Relaxed crystal structures

Sr3MgO4 (Amm2), relaxed in r2SCAN:
{"group": "Amm2", "cell": {"a": 4.929, "b": 7.238, "c": 7.243}, "sites": [["Sr", "2a", 0, 0, 0], ["Sr", "4e", 0.5, 0.2515, 0.2474], ["Mg", "2a", 0, 0, 0.4483], ["O", "2b", 0.5, 0, 0.5022], ["O", "2b", 0.5, 0, 0.9981], ["O", "4d", 0, 0.2194, 0.2898]]}

Ba3SrO4 (Amm2), relaxed in r2SCAN:
{"group": "Amm2", "cell": {"a": 5.446, "b": 7.747, "c": 7.743}, "sites": [["Ba", "2a", 0, 0, 0], ["Ba", "4e", 0.5, 0.2496, 0.2493], ["Sr", "2a", 0, 0, 0.4927], ["O", "2b", 0.5, 0, 0.5038], ["O", "2b", 0.5, 0, 0.9993], ["O", "4d", 0, 0.2383, 0.2657]]}

Ba3MgO4 (Amm2), relaxed in r2SCAN:
{"group": "Amm2", "cell": {"a": 5.166, "b": 7.837, "c": 7.819}, "sites": [["Ba", "2a", 0, 0, 0], ["Ba", "4e", 0.5, 0.2522, 0.2419], ["Mg", "2a", 0, 0, 0.4378], ["O", "2b", 0.5, 0, 0.5031], ["O", "2b", 0.5, 0, 0.9916], ["O", "4d", 0, 0.2095, 0.3121]]}
